Relaxed structures: amorphous Ga28As22Sb5Se45

A learned potential made each cell by melting and quenching, and DFT then relaxed it at 0 K.

A cell of the glass, with its volume free (As22Ga27Sb5Se44), relaxed in r2SCAN+rVV10:
98
Lattice="13.7198 0 0 0 13.7198 0 0 0 13.7198" pbc="T T T"
Se 13.576 11.017 0.243
Ga 5.842 4.883 0.577
As 3.65 13.621 0.603
As 9.945 4.289 0.659
Sb 11.005 1.898 0.932
Se 7.394 0.071 1.004
Se 4.563 2.925 0.972
Sb 5.123 8.256 1.108
As 1.22 0.332 1.166
Ga 1.901 10.472 1.282
Ga 7.547 11.319 1.255
Se 2.369 8.065 1.596
Se 10.002 10.971 1.872
Se 9.466 7.094 2.129
Ga 12.437 11.042 2.323
As 1.431 2.429 2.446
Se 5.83 6.272 2.537
As 9.218 0.735 2.558
Se 13.051 5.177 2.833
Ga 12.707 2.619 2.938
As 8.042 2.857 3.106
Se 12.745 8.733 3.082
Se 6.598 10.08 3.053
Ga 8.916 9.145 3.201
Ga 10.78 5.828 3.613
Se 12.454 13.001 3.645
Ga 1.363 8.705 3.75
Se 2.285 10.965 3.711
Se 2.39 1.092 4.255
As 6.373 1.775 4.615
Ga 0.88 12.82 4.621
As 9.629 3.919 4.651
Se 3.922 4.191 5.039
Ga 13.561 5.581 5.16
Sb 11.566 2.133 5.322
Ga 11.713 8.878 5.336
Sb 7.381 5.791 5.375
Se 9.488 9.601 5.388
Se 7.874 0.145 5.54
Se 1.508 7.279 5.694
Se 5.346 7.772 5.756
Se 11.462 6.531 5.913
Se 4.258 12.549 5.881
As 5.951 3.605 6.337
Ga 3.647 6.129 6.363
Ga 1.548 1.913 6.468
Se 13.452 3.594 6.607
Se 12.833 10.509 6.574
Ga 6.256 12.858 7.034
Se 0.587 13.384 6.979
Se 7.328 10.623 7.512
Se 8.765 2.85 7.581
Se 8.322 6.754 7.69
Ga 6.457 8.366 7.814
Ga 2.955 13.266 7.75
Se 2.6 9.724 7.971
Se 3.146 1.945 8.216
Ga 0.114 9.546 8.472
Se 3.327 5.672 8.648
Se 9.89 12.921 8.643
Se 13.373 7.276 8.865
Ga 8.242 1.056 9.023
Se 6.05 0.267 9.138
Ga 8.408 4.651 9.064
As 3.526 11.458 9.359
Ga 3.171 7.875 9.518
Se 10.689 5.335 9.582
Ga 8.438 11.116 9.602
Se 12.536 1.743 9.894
Se 5.531 8.574 10.016
Se 10.191 9.43 10.122
Se 13.352 11.229 10.157
Se 6.508 4.348 10.471
Ga 10.807 0.31 10.584
Se 0.835 4.514 10.857
Ga 12.081 3.846 10.979
As 1.804 0.336 11.057
As 1.751 11.571 11.088
Ga 0.198 7.023 11.176
Ga 10.271 7.099 11.219
Se 8.914 1.755 11.319
Ga 6.249 6.648 11.266
As 6.854 11.785 11.344
Se 2.137 8.405 11.614
As 4.022 0.629 12.019
As 3.761 3.04 12.426
Ga 8.313 13.391 12.426
As 8.235 6.966 12.623
Se 10.697 12.711 12.678
As 0.266 1.188 12.791
Sb 10.328 10.061 12.801
As 7.963 4.582 12.925
Se 4.445 6.305 12.872
As 12.116 7.159 12.854
As 7.614 10.054 12.905
As 1.332 3.425 13.028
As 12.051 4.74 13.276
Se 3.665 11.333 13.61

A cell of the glass, with its volume free (As22Ga29Sb5Se46), relaxed in r2SCAN+rVV10:
102
Lattice="13.8846 0 0 0 13.8846 0 0 0 13.8846" pbc="T T T"
Ga 8.604 9.288 0.112
Se 12.084 2.5 0.243
Se 7.102 11.273 0.264
Se 5.552 4.557 0.438
Ga 4.901 10.131 0.385
Ga 5.96 6.988 0.614
Se 2.894 11.338 0.65
Se 0.877 0.065 0.843
Se 1.674 3.713 1.116
As 12.666 6.161 1.3
Se 4.844 1.042 1.51
As 12.257 8.601 1.538
Se 8.262 2.287 1.724
Se 1.995 7.698 1.664
Ga 0.028 1.985 1.799
As 11.422 11.86 1.754
Ga 3.988 3.203 1.856
Ga 2.94 13.507 1.919
As 9.912 8.781 2.248
Se 5.146 8.615 2.321
As 11.017 0.232 2.618
Ga 2.028 5.6 2.646
As 8.546 0.122 2.714
As 13.711 11.406 2.654
Se 11.035 4.976 2.754
As 6.96 10.158 3.275
As 9.938 10.903 3.445
Se 7.355 5.944 3.712
As 13.39 9.145 3.681
Se 4.046 4.623 3.779
Ga 9.622 6.765 3.759
As 13.269 2.061 4.148
Se 3.072 12.542 4.086
Sb 5.623 12.361 4.471
Se 0.69 5.577 4.673
Ga 12.366 4.297 4.792
As 11.837 0.191 4.957
Ga 8.275 1.115 4.974
As 13.443 12.251 4.961
Se 1.408 1.65 5.323
Se 6.252 2.411 5.302
Ga 2.296 3.832 5.295
As 3.33 9.53 5.372
Sb 11.646 10.255 5.41
Se 9.83 2.958 5.484
Ga 7.792 4.206 5.487
Ga 6.32 7.23 5.671
Se 10.799 7.102 5.804
Sb 7.349 9.611 5.846
Se 3.925 7.259 5.885
Se 8.539 12.984 6.312
As 5.096 10.818 6.608
As 12.015 4.451 7.218
Se 7.312 5.733 7.352
Se 3.25 4.167 7.535
Ga 2.018 10.004 7.464
As 0.023 6.045 7.669
Ga 9.383 7.1 7.801
Se 1.812 12.488 7.849
Se 5.171 0.406 7.904
As 13.352 2.451 8.056
Se 9.908 9.388 8.317
Ga 7.596 13.744 8.313
Se 13.57 9.774 8.377
Se 11.528 12.955 8.695
As 1.165 4.159 8.829
Ga 4.358 2.435 8.989
Se 2.907 8.226 9.045
Se 8.728 1.775 9.18
Ga 13.686 12.096 9.362
Ga 3.529 13.181 9.366
Se 6.586 8.27 9.695
Se 9.753 5.858 9.809
Ga 8.365 9.778 9.998
Se 7.29 11.988 10.017
Se 13.534 6.383 10.095
Ga 10.726 0.673 10.236
Se 11.992 2.819 10.169
Se 5.675 4.064 10.234
Ga 0.813 8.597 10.201
Se 2.633 1.389 10.338
Ga 4.612 9.301 10.357
Sb 11.296 7.461 11.046
Ga 7.337 2.495 11.092
Se 4.055 11.547 11.11
Se 0.227 12.755 11.582
Se 2.483 5.462 11.816
Se 6.062 0.652 11.946
Se 9.802 10.216 12.057
Ga 8.346 12.202 12.169
Se 8.921 3.807 12.25
Ga 4.263 3.937 12.329
Sb 13.367 3.874 12.294
Ga 1.85 11.16 12.271
As 0.567 9.106 12.491
Se 10.132 13.833 12.561
As 3.907 1.416 12.659
Se 4.538 8.3 12.719
As 11.413 5.601 13.064
Ga 2.228 7.447 13.167
Se 8.074 7.044 13.51
Ga 9.539 2.084 13.684

A cell of the glass, with its volume free (As22Ga27Sb5Se44), relaxed in r2SCAN+rVV10:
98
Lattice="13.6994 0 0 0 13.6994 0 0 0 13.6994" pbc="T T T"
Se 0.301 9.728 0.016
Se 4.764 1.224 0.105
Se 1.434 13.681 0.122
Se 8.648 1.963 0.189
Se 10.131 8.883 0.341
Ga 7.331 3.894 0.547
Se 9.033 5.703 0.638
Ga 4.699 6.622 0.698
Ga 10.293 3.582 0.819
Se 12.498 6.205 1.322
Ga 2.745 1.577 1.421
Se 6.472 8.349 1.489
Ga 0.697 11.702 1.472
Se 1.846 3.817 1.705
Ga 0.122 8.075 1.83
As 12.099 12.277 1.901
Ga 3.964 5.047 2.406
As 12.644 0.889 2.523
Se 5.911 3.362 2.579
Se 2.27 7.512 2.646
Ga 10.202 9.197 2.738
Se 5.946 12.504 2.66
Se 2.386 10.842 3.019
Ga 6.79 10.303 3.084
Se 10.531 3.65 3.228
Se 9.024 11.113 3.335
As 10.334 1.276 3.401
Se 12.562 9.315 3.547
Ga 3.865 12.626 3.714
Se 2.831 1.085 3.758
As 7.173 4.724 4.143
Se 9.631 7.2 4.162
Ga 1.871 6.791 4.842
Se 3.414 4.82 4.876
Sb 0.092 0.756 4.996
Se 13.419 5.663 5.11
Ga 11.875 7.535 5.059
Se 6.195 9.004 5.073
Sb 6.202 0.998 5.252
Ga 1.756 10.851 5.405
Se 11.182 1.553 5.701
As 7.929 3.03 5.853
As 5.489 5.559 5.868
Ga 8.479 8.525 5.937
Se 13.396 11.995 5.864
Se 3.728 12.13 6.14
Se 2.376 8.606 6.363
As 7.522 12.64 6.418
Ga 5.81 10.865 6.644
As 10.072 10.235 6.763
Se 4.55 1.925 7.183
Se 11.758 8.507 7.287
As 10.536 13.55 7.336
As 6.172 3.771 7.528
Ga 13.397 4.933 7.48
Se 1.287 3.199 7.673
Se 11.003 4.606 7.69
Se 8.088 6.985 7.84
As 8.844 1.318 8.433
Ga 10.425 6.79 8.618
As 12.173 1.257 8.656
Ga 2.334 7.726 8.725
Se 5.374 9.849 8.731
As 0.764 10.923 8.724
As 7.364 13.056 8.807
Se 4.083 6.138 8.893
As 1.778 13.262 8.859
As 9.208 10.626 9.12
Ga 5.347 0.671 9.219
Se 0.408 6.353 9.348
Ga 7.475 8.928 9.316
Ga 2.283 4.616 9.358
As 12.289 11.506 9.77
Se 2.194 9.656 10.232
Se 3.713 12.795 10.266
As 10.406 1.298 10.366
Sb 11.156 3.868 10.47
Sb 0.228 0.804 10.583
Se 6.332 2.153 10.726
Se 8.693 4.466 10.674
As 10.821 9.72 10.699
As 11.205 7.275 10.917
Se 2.352 3.288 11.379
Se 7.106 7.856 11.501
As 13.377 12.227 11.8
Ga 9.097 6.457 11.918
Ga 4.588 2.994 12.048
Se 3.055 7.115 12.725
Se 7.816 11.602 12.733
Se 5.787 4.983 12.782
Ga 2.538 9.408 12.779
Ga 10.13 11.052 12.844
Ga 3.543 13.034 12.754
Se 12.268 3.083 13.201
Ga 7.672 9.342 13.348
As 11.52 13.009 13.259
Sb 0.38 5.015 13.394
Se 4.265 10.877 13.427

A cell of the glass, with its volume free (As22Ga29Sb5Se46), relaxed in r2SCAN+rVV10:
102
Lattice="13.9781 0 0 0 13.9781 0 0 0 13.9781" pbc="T T T"
As 4.946 1.791 0.108
As 7.916 9.669 0.21
Ga 11.829 9.897 0.343
As 13.735 13.231 0.637
Ga 5.168 12.452 0.654
Se 3.16 10.967 0.844
Se 9.792 11.019 0.805
Se 11.863 7.485 0.862
Se 8.24 13.963 0.864
Sb 7.421 2.429 0.993
As 3.799 3.55 1.329
As 13.534 11.052 1.744
Se 4.267 0.291 1.847
As 9.953 4.429 1.845
Se 1.105 5.371 1.901
Se 6.657 11.012 1.98
Se 13.897 0.973 2.239
Se 4.83 7.378 2.209
Ga 4.619 9.755 2.377
Ga 10.28 6.684 2.708
Ga 13.43 7.08 2.66
As 5.566 4.424 2.935
As 12.102 3.87 2.994
Ga 2.565 6.938 3.071
Se 1.066 8.782 3.338
As 11.837 12.03 3.29
Se 8.78 8.334 3.354
As 6.827 2.374 3.557
As 10.616 2.059 3.774
As 8.86 3.779 4.045
Se 2.01 12.551 4.026
Ga 13.71 13.381 4.134
Se 2.462 2.242 4.253
Se 12.092 6.029 4.4
Ga 3.99 4.108 4.778
Se 4.306 9.806 4.862
Se 11.82 10.29 4.986
Ga 1.95 10.514 5.158
As 9.404 13.462 5.248
Se 2.678 6.105 5.367
As 5.448 13.227 5.59
Ga 8.37 8.099 5.66
Ga 3.944 1.15 5.923
Se 6.58 6.403 5.885
Ga 4.469 7.622 6.017
As 10.874 1.318 6.114
Se 7.605 10.352 6.063
Ga 10.007 11.27 6.219
As 13.12 0.336 6.336
As 7.464 0.539 6.346
Sb 0.58 2.57 6.298
Se 5.133 3.241 6.718
Se 1.082 10.762 7.308
Se 9.775 7.239 7.45
Se 2.233 1.142 7.805
Se 8.574 3.527 7.919
Ga 5.874 10.445 7.933
Ga 7.881 5.88 7.962
As 4.989 12.7 7.998
Se 12.752 4.65 8.101
Se 4.393 8.372 8.302
Ga 3.551 3.068 8.62
Se 10.798 11.157 8.567
As 7.152 13.711 8.664
Ga 2.201 9.308 8.763
Se 2.635 5.193 9.033
Ga 10.789 3.691 9.072
Ga 8.558 11.833 9.258
Se 0.346 7.803 9.461
Se 11.079 1.439 9.807
Ga 6.984 3.251 9.842
Ga 0.408 5.192 9.829
Se 7.29 9.816 9.785
Sb 11.04 8.747 9.93
Se 6.624 5.755 10.05
Se 4.973 2.101 10.235
As 0.407 1.869 10.688
Se 2.295 10.689 10.886
As 13.944 13.504 11.061
Se 10.494 4.972 11.211
Ga 0.459 9.118 11.444
Se 9.199 12.296 11.552
Ga 8.399 6.139 11.696
Ga 10.417 2.574 11.805
Se 7.984 2.328 11.901
Se 9.418 8.328 11.933
Se 12.364 10.25 11.862
Se 13.801 5.008 12.146
Ga 7.227 10.813 12.092
Se 5.205 8.435 12.188
Se 5.583 12.73 12.248
Ga 7.747 13.938 12.516
Ga 3.27 9.548 12.849
Sb 11.814 13.673 12.857
Sb 1.354 2.159 12.996
As 1.588 13.486 12.972
Se 3.854 4.954 13.227
Ga 1.583 5.855 13.462
Se 1.312 8.263 13.542
Se 11.681 2.091 13.745
Ga 5.403 6.752 13.833
Se 7.56 5.777 13.914

A cell of the glass, with its volume free (As22Ga27Sb5Se44), relaxed in r2SCAN+rVV10:
98
Lattice="13.7357 0 0 0 13.7357 0 0 0 13.7357" pbc="T T T"
Sb 12.524 8.38 0.029
Ga 13.425 2.999 0.225
Ga 12.677 10.957 0.284
Se 7.683 1.427 0.525
Ga 8.75 9.971 0.61
Se 6.77 11.447 0.552
Se 4.099 3.531 0.764
Se 5.611 7.806 1.128
As 11.854 1.331 1.389
Ga 5.202 10.032 1.825
Ga 10.743 12.796 1.8
Se 8.579 5.361 1.903
Se 2.875 10.56 1.898
Ga 1.597 6.664 1.958
Se 0.839 4.045 2.085
Ga 7.16 13.293 2.077
Se 2.012 0.247 2.24
Ga 8.234 3.039 2.274
Se 13.247 7.712 2.384
Ga 2.807 2.571 2.529
Se 9.301 8.882 2.621
Ga 7.315 7.511 2.708
Se 12.722 11.548 2.653
Ga 13.424 0.158 2.859
As 10.632 2.61 3.03
Se 5.352 0.342 3.342
Se 9.081 12.774 3.464
As 12.076 4.599 3.625
As 3.406 6.643 3.644
Ga 3.337 10.232 4.196
Se 5.854 10.185 4.218
As 4.138 3.372 4.435
Ga 8.343 5.18 4.384
Se 7.682 2.84 4.659
Se 6.732 6.771 4.939
Se 10.555 6.008 5.004
Ga 5.415 12.427 5.037
Se 12.786 0.506 5.14
Sb 9.991 1.186 5.235
As 2.486 4.988 5.22
As 2.86 8.246 5.426
Se 0.495 8.544 5.552
Sb 13.447 3.318 5.689
Se 2.977 12.21 5.66
As 3.731 1.798 6.238
Se 11.275 9.292 6.69
Se 7.096 12.962 6.659
Se 11.212 2.854 7.103
As 4.023 5.466 7.12
As 9.087 8.317 7.118
Ga 10.951 5.29 7.32
Se 13.345 5.3 7.633
As 5.607 2.264 7.728
As 13.58 12.883 7.655
Se 5.005 9.798 7.882
Sb 0.115 7.902 8.029
Ga 3.181 11.462 7.979
As 7.395 4.055 8.054
As 3.392 3.307 8.206
Ga 6.834 11.387 8.372
As 11.211 12.976 8.362
Se 0.585 1.154 8.598
As 2.616 6.832 8.73
Ga 10.922 10.575 8.703
As 9.454 6.509 8.821
As 8.701 2.147 8.973
Se 8.532 9.784 9.014
Se 1.081 10.654 8.957
Se 3.587 13.401 9.298
Ga 6.583 1.098 9.727
Ga 4.382 8.321 9.757
Ga 6.617 4.675 10.304
Se 2.062 5.233 10.347
As 11.358 7.135 10.353
Ga 12.911 1.631 10.503
As 11.697 3.816 10.602
Se 6.99 12.535 10.594
Se 11.723 9.541 10.709
Se 11.285 13.595 10.665
Se 5.741 6.842 11.049
Se 5.239 2.655 11.122
Ga 4.606 12.275 11.078
As 9.585 2.638 11.254
Ga 1.522 10.076 11.401
Se 3.984 9.978 11.661
Se 8.334 4.6 12.009
As 0.7 7.787 12.005
Ga 3.844 5.295 12.221
Se 1.048 1.966 12.274
Se 8.354 8.843 12.303
Se 0.482 12.082 12.474
Se 12.163 4.636 12.825
Sb 9.968 6.93 12.756
Se 4.278 13.391 13.265
Ga 5.375 1.913 13.402
Ga 1.904 0.04 13.521
Se 2.515 7.309 13.532
Se 10.351 11.734 13.459

A cell of the glass, with its volume free (As22Ga29Sb5Se46), relaxed in r2SCAN+rVV10:
102
Lattice="13.963 0 0 0 13.963 0 0 0 13.963" pbc="T T T"
As 11.98 8.261 0.144
Se 3.819 3.865 0.237
Ga 0.581 10.732 0.238
Ga 10.051 12.549 0.335
Ga 3.298 13.51 0.302
Se 13.627 12.946 0.436
Sb 10.074 3.126 0.483
Se 1.781 6.871 0.896
As 7.386 5.717 0.959
Se 9.666 0.672 1.46
Ga 4.75 2.022 1.451
Ga 0.69 4.834 1.694
Se 9.887 11.008 2.249
Se 3.038 0.532 2.51
Se 6.882 2.345 2.494
Se 4.931 8.686 2.454
Se 6.325 12.32 2.53
Se 0.337 10.237 2.652
Ga 0.696 7.82 2.773
Se 12.922 6.148 3.111
Se 5.03 4.99 3.371
Ga 12.064 10.969 3.437
Se 1.636 3.641 3.537
Ga 10.655 0.903 3.728
Se 11.389 3.144 3.806
Se 9.002 6.431 3.921
Ga 5.53 10.374 3.917
Ga 8.302 12.124 3.872
Se 12.573 13.315 4.013
Ga 4.196 7.099 4.084
Ga 4.612 13.284 4.083
Ga 6.989 1.825 4.792
Ga 0.619 5.332 4.794
Ga 6.82 5.559 4.811
Se 1.92 7.509 4.905
Se 11.597 9.038 4.903
Se 3.708 11.336 5.084
Se 8.907 0.12 5.173
Ga 10.063 4.537 5.291
Se 7.655 10.3 5.31
Ga 9.224 8.401 5.355
Se 5.26 0.699 5.881
As 1.626 1.272 5.965
Se 7.844 3.73 6.146
Se 5.719 7.389 6.055
Ga 13.859 13.476 6.17
Se 0.416 11.12 6.296
Se 3.983 4.003 6.987
Ga 12.236 10.12 7.003
As 11.581 1.852 7.098
As 13.872 5.067 7.146
As 13.904 2.67 7.159
As 11.422 5.387 7.266
Se 9.061 7.586 7.557
Se 10.467 11.462 7.773
Ga 4.787 6.036 7.884
As 2.44 0.623 8.23
As 3.351 9.254 8.241
Se 12.589 13.902 8.273
Se 2.499 6.954 8.389
Ga 1.181 10.308 8.496
As 10.671 3.511 8.673
Se 13.29 8.655 8.671
Ga 9.22 9.67 8.656
Ga 3.54 2.774 8.963
Se 6.962 10.419 9.009
Se 8.332 0.178 9.111
As 0.408 1.51 9.314
As 6.377 6.399 9.715
Se 5.545 2.425 10.207
Ga 7.096 12.461 10.257
Se 0.977 11.879 10.352
Se 4.667 12.79 10.374
Se 1.801 3.855 10.487
Ga 6.076 8.665 10.499
As 3.695 9.121 10.635
As 12.156 3.482 10.747
Se 10.271 8.663 10.669
Sb 12.504 10.357 10.735
Ga 9.534 0.337 11.113
Se 11.975 5.856 11.127
Sb 2.469 6.704 11.089
As 4.906 5.501 11.443
Ga 3.074 11.268 11.471
Se 11.878 0.305 11.619
As 8.373 4.74 11.562
Ga 4.549 0.916 11.664
As 9.967 2.847 11.822
Se 2.19 0.679 12.361
Se 8.319 12.718 12.474
As 13.807 8.935 12.643
Se 6.573 9.066 12.835
Ga 1.973 3.069 12.869
As 11.984 12.273 12.871
Sb 9.526 9.138 13.094
As 9.165 6.428 13.296
As 11.641 5.885 13.521
As 7.462 3.598 13.639
Sb 5.272 6.931 13.708
Se 5.552 0.306 13.771
Se 13.829 3.362 13.943
Se 3.06 11.114 13.916
